Relaxed crystal structures

HfTi2O6 (P21/c), relaxed in HSE06:
{"group": "P2_1/c", "cell": {"a": 15.656, "b": 5.259, "c": 5.347, "beta": 111.05}, "sites": [["Ti", "4e", 0.082, 0.1025, 0.2185], ["Hf", "4e", 0.4238, 0.0596, 0.1675], ["Ti", "4e", 0.7546, 0.0959, 0.3249], ["O", "4e", 0.0151, 0.3694, 0.3315], ["O", "4e", 0.3489, 0.3507, 0.2544], ["O", "4e", 0.689, 0.3411, 0.4464], ["O", "4e", 0.1734, 0.8551, 0.279], ["O", "4e", 0.484, 0.7609, 0.4679], ["O", "4e", 0.8466, 0.8522, 0.3931]]}

HfTi2O6 (P21/c), no spin, relaxed in HSE06:
{"group": "P2_1/c", "cell": {"a": 4.934, "b": 4.983, "c": 15.375, "beta": 100.15}, "sites": [["Ti", "4e", 0.2549, 0.0792, 0.0692], ["Ti", "4e", 0.2932, 0.0682, 0.4076], ["Hf", "4e", 0.2754, 0.01, 0.737], ["O", "4e", 0.0464, 0.3307, 0.1133], ["O", "4e", 0.0664, 0.3304, 0.4511], ["O", "4e", 0.0848, 0.3094, 0.79], ["O", "4e", 0.4366, 0.7905, 0.1496], ["O", "4e", 0.4658, 0.7669, 0.4866], ["O", "4e", 0.4521, 0.7198, 0.8263]]}

HfTi2O6 (P42/mnm), relaxed in HSE06:
{"group": "P4_2/mnm", "cell": {"a": 4.666, "c": 9.117}, "sites": [["Hf", "2a", 0, 0, 0], ["Ti", "4e", 0, 0, 0.3333], ["O", "4f", 0.3144, 0.3144, 0], ["O", "8j", 0.3003, 0.3003, 0.3243]]}

HfSnO3 (R3m), relaxed in HSE06:
{"group": "R3m", "cell": {"a": 5.864, "c": 7.25}, "sites": [["Hf", "3a", 0, 0, 0], ["Sn", "3a", 0, 0, 0.4268], ["O", "9b", 0.1794, 0.8206, 0.8788]]}

HfSnO3 (R-3c), no spin, relaxed in HSE06:
{"group": "R-3c", "cell": {"a": 5.788, "c": 14.112}, "sites": [["Sn", "6a", 0, 0, 0.25], ["Hf", "6b", 0, 0, 0], ["O", "18e", 0.4252, 0, 0.25]]}

HfPo2O6 (Immm), relaxed in HSE06:
{"group": "Immm", "cell": {"a": 3.757, "b": 11.201, "c": 5.296}, "sites": [["Hf", "2a", 0, 0, 0], ["Po", "4g", 0, 0.3372, 0], ["O", "4j", 0.5, 0, 0.2368], ["O", "8l", 0, 0.1584, 0.2436]]}

PoO2 (Fm-3m), no spin, relaxed in HSE06:
{"group": "Fm-3m", "cell": {"a": 5.425}, "sites": [["Po", "4a", 0, 0, 0], ["O", "8c", 0.25, 0.25, 0.25]]}

HfNb2O7 (C2/c), relaxed in HSE06:
{"group": "C2/c", "cell": {"a": 17.586, "b": 4.912, "c": 5.681, "beta": 91.45}, "sites": [["Hf", "4c", 0.25, 0.25, 0], ["Nb", "8f", 0.4014, 0.2499, 0.6651], ["O", "8f", 0.2937, 0.5793, 0.1979], ["O", "8f", 0.3557, 0.0549, 0.9992], ["O", "8f", 0.4227, 0.5466, 0.9166], ["O", "4e", 0, 0.386, 0.25]]}

HfTi2O6 (Pbcn), relaxed in HSE06:
{"group": "Pbcn", "cell": {"a": 4.686, "b": 5.597, "c": 14.894}, "sites": [["Hf", "4c", 0, 0.1768, 0.25], ["Ti", "8d", 0.0013, 0.1847, 0.5797], ["O", "8d", 0.2097, 0.1138, 0.8126], ["O", "8d", 0.2231, 0.1222, 0.4731], ["O", "8d", 0.2485, 0.1083, 0.1361]]}

Hf3Ti7O20 (P2/c), relaxed in HSE06:
{"group": "P2/c", "cell": {"a": 23.395, "b": 5.462, "c": 4.97, "beta": 92.42}, "sites": [["Hf", "2e", 0, 0.2061, 0.25], ["Hf", "4g", 0.2059, 0.2089, 0.2285], ["Ti", "4g", 0.1027, 0.3194, 0.7395], ["Ti", "4g", 0.3073, 0.3228, 0.7082], ["Ti", "4g", 0.4039, 0.1715, 0.2305], ["Ti", "2f", 0.5, 0.6714, 0.25], ["O", "4g", 0.0565, 0.406, 1.0395], ["O", "4g", 0.0483, 0.1051, 0.5892], ["O", "4g", 0.1481, 0.4028, 0.4354], ["O", "4g", 0.1577, 0.1066, 0.8898], ["O", "4g", 0.2598, 0.4156, 0.9996], ["O", "4g", 0.2538, 0.1016, 0.5679], ["O", "4g", 0.3599, 0.1207, 0.8935], ["O", "4g", 0.3501, 0.3744, 0.3811], ["O", "4g", 0.4561, 0.3802, 0.0717], ["O", "4g", 0.4475, 0.121, 0.571]]}

Hf3Ti7O20 (P2/c), relaxed in HSEsol:
{"group": "P2/c", "cell": {"a": 23.487, "b": 5.28, "c": 4.927, "beta": 94.02}, "sites": [["Hf", "2e", 0, 0.231, 0.25], ["Hf", "4g", 0.2048, 0.2308, 0.2112], ["Ti", "4g", 0.1022, 0.3084, 0.7298], ["Ti", "4g", 0.3059, 0.3163, 0.678], ["Ti", "4g", 0.4032, 0.1737, 0.2176], ["Ti", "2f", 0.5, 0.6735, 0.25], ["O", "4g", 0.0532, 0.427, 0.0006], ["O", "4g", 0.0485, 0.0869, 0.5808], ["O", "4g", 0.1505, 0.4239, 0.4559], ["O", "4g", 0.1564, 0.0887, 0.879], ["O", "4g", 0.2562, 0.4316, 0.9489], ["O", "4g", 0.2531, 0.0862, 0.5453], ["O", "4g", 0.3596, 0.1192, 0.8755], ["O", "4g", 0.3481, 0.3759, 0.3589], ["O", "4g", 0.4561, 0.3825, 0.0643], ["O", "4g", 0.4469, 0.1189, 0.562]]}

HfTe2O6 (C2/m), relaxed in r2SCAN:
{"group": "I2/m", "cell": {"a": 7.157, "b": 3.922, "c": 11.378, "beta": 119.18}, "sites": [["Hf", "2a", 0, 0, 0], ["Te", "4i", 0.0326, 0, 0.3398], ["O", "4i", 0.3325, 0, 0.4198], ["O", "4i", 0.377, 0, 0.1369], ["O", "4i", 0.9318, 0, 0.1548]]}

Hf3Ti7O20 (P21/c), relaxed in HSE06:
{"group": "P2_1/c", "cell": {"a": 25.362, "b": 4.666, "c": 5.566, "beta": 89.87}, "sites": [["Hf", "2a", 0, 0, 0], ["Hf", "4e", 0.3013, -0.0014, 0.0977], ["Ti", "4e", 0.1035, -0.0059, 0.7098], ["Ti", "4e", 0.1977, 1.0061, 0.3863], ["Ti", "4e", 0.4047, -0.0009, 0.8104], ["Ti", "2d", 0.5, 0, 0.5], ["O", "4e", 0.0341, 0.3218, 0.199], ["O", "4e", 0.1316, 0.3024, 0.9121], ["O", "4e", 0.2275, 0.298, 0.6228], ["O", "4e", 0.3353, 0.3218, 0.2961], ["O", "4e", 0.4331, 0.304, 0.0087], ["O", "4e", 0.0738, 0.7976, 0.9742], ["O", "4e", 0.1696, 0.8024, 0.6852], ["O", "4e", 0.2671, 0.8219, 0.3985], ["O", "4e", 0.3751, 0.7991, 0.0716], ["O", "4e", 0.4711, 0.8051, 0.7815]]}
